Relaxed crystal structures

CaYMn4Ge4 (P4/mmm), relaxed in r2SCAN:
{"group": "P4/mmm", "cell": {"a": 4.118, "c": 10.9}, "sites": [["Ca", "1a", 0, 0, 0], ["Y", "1d", 0.5, 0.5, 0.5], ["Mn", "4i", 0, 0.5, 0.2554], ["Ge", "2g", 0, 0, 0.3864], ["Ge", "2h", 0.5, 0.5, 0.1208]]}

MnFeCoGe (F-43m), relaxed in r2SCAN:
{"group": "F-43m", "cell": {"a": 5.672}, "sites": [["Co", "4c", 0.25, 0.25, 0.25], ["Fe", "4d", 0.75, 0.75, 0.75], ["Mn", "4a", 0, 0, 0], ["Ge", "4b", 0.5, 0.5, 0.5]]}

Mn3Co6Ge2Si (Immm), relaxed in r2SCAN:
{"group": "Immm", "cell": {"a": 3.995, "b": 11.986, "c": 5.656}, "sites": [["Si", "2a", 0, 0, 0], ["Ge", "4g", 0, 0.3336, 0], ["Mn", "2c", 0.5, 0.5, 0], ["Mn", "4h", 0, 0.3333, 0.5], ["Co", "4j", 0.5, 0, 0.2439], ["Co", "8l", 0, 0.1645, 0.2468]]}

Mn3Co6Ge2As (Immm), relaxed in r2SCAN:
{"group": "Immm", "cell": {"a": 4.029, "b": 12.085, "c": 5.698}, "sites": [["As", "2a", 0, 0, 0], ["Ge", "4g", 0, 0.3339, 0], ["Mn", "2c", 0.5, 0.5, 0], ["Mn", "4h", 0, 0.3302, 0.5], ["Co", "4j", 0.5, 0, 0.2463], ["Co", "8l", 0, 0.1654, 0.248]]}

MnGeAs2 (I-42d), relaxed in r2SCAN:
{"group": "I-42d", "cell": {"a": 5.823, "c": 11.065}, "sites": [["Mn", "4a", 0, 0, 0], ["Ge", "4b", 0, 0, 0.5], ["As", "8d", 0.262, 0.25, 0.125]]}

MnGeTe3 (R-3), relaxed in r2SCAN:
{"group": "R-3", "cell": {"a": 6.948, "c": 21.345}, "sites": [["Mn", "6c", 0, 0, 0.334], ["Ge", "6c", 0, 0, 0.0564], ["Te", "18f", 0.3639, 0.0019, 0.084]]}

Mn3Co5NiGe3 (Imm2), relaxed in r2SCAN:
{"group": "Imm2", "cell": {"a": 4.039, "b": 12.116, "c": 5.716}, "sites": [["Ge", "2a", 0, 0, 0], ["Ge", "4d", 0, 0.3313, 0.0078], ["Mn", "2a", 0, 0, 0.5102], ["Mn", "4d", 0, 0.3316, 0.5028], ["Ni", "2b", 0, 0.5, 0.755], ["Co", "2b", 0, 0.5, 0.2544], ["Co", "4d", 0, 0.1642, 0.2555], ["Co", "4d", 0, 0.1669, 0.7554]]}

Mn3Co6Ge2As (I4/mmm), relaxed in r2SCAN:
{"group": "I4/mmm", "cell": {"a": 4.029, "c": 17.091}, "sites": [["As", "2a", 0, 0, 0], ["Ge", "4e", 0, 0, 0.3331], ["Mn", "2b", 0, 0, 0.5], ["Mn", "4e", 0, 0, 0.1673], ["Co", "4d", 0, 0.5, 0.25], ["Co", "8g", 0, 0.5, 0.0825]]}

MnGeTe3 (P-31m), relaxed in r2SCAN:
{"group": "P-31m", "cell": {"a": 6.942, "c": 7.24}, "sites": [["Mn", "2c", "1/3", "2/3", 0], ["Ge", "2e", 0, 0, 0.1661], ["Te", "6k", 0.3624, 0, 0.2482]]}

Mn2CoGe (Imm2), relaxed in r2SCAN:
{"group": "Imm2", "cell": {"a": 3.332, "b": 3.972, "c": 7.921}, "sites": [["Mn", "2a", 0, 0, 0], ["Mn", "2b", 0, 0.5, 0.2506], ["Co", "2a", 0, 0, 0.5024], ["Ge", "2b", 0, 0.5, 0.7565]]}

Mn3Co6Ge2Te (Immm), relaxed in r2SCAN:
{"group": "Immm", "cell": {"a": 4.097, "b": 12.296, "c": 5.809}, "sites": [["Te", "2a", 0, 0, 0], ["Ge", "4g", 0, 0.3326, 0], ["Mn", "2c", 0.5, 0.5, 0], ["Mn", "4h", 0, 0.3294, 0.5], ["Co", "4j", 0.5, 0, 0.2576], ["Co", "8l", 0, 0.1687, 0.2534]]}

MnGeTe3 (Cc), relaxed in r2SCAN:
{"group": "Cc", "cell": {"a": 7.274, "b": 12.999, "c": 7.236, "beta": 104.7}, "sites": [["Ge", "4a", 0, 0.4155, 0], ["Mn", "4a", -0.0253, 0.7491, -0.0133], ["Te", "4a", 0.3315, 0.0742, 0.1235], ["Te", "4a", 0.3575, 0.4277, 0.0997], ["Te", "4a", 0.3648, 0.744, 0.0979]]}

MnGeTe3 (C2/m), relaxed in r2SCAN:
{"group": "C2/m", "cell": {"a": 6.931, "b": 12.012, "c": 7.653, "beta": 108.1}, "sites": [["Mn", "4g", 0, 0.3339, 0], ["Ge", "4i", 0.0573, 0, 0.1651], ["Te", "4i", 0.7236, 0, 0.2493], ["Te", "8j", 0.2672, 0.1815, 0.246]]}
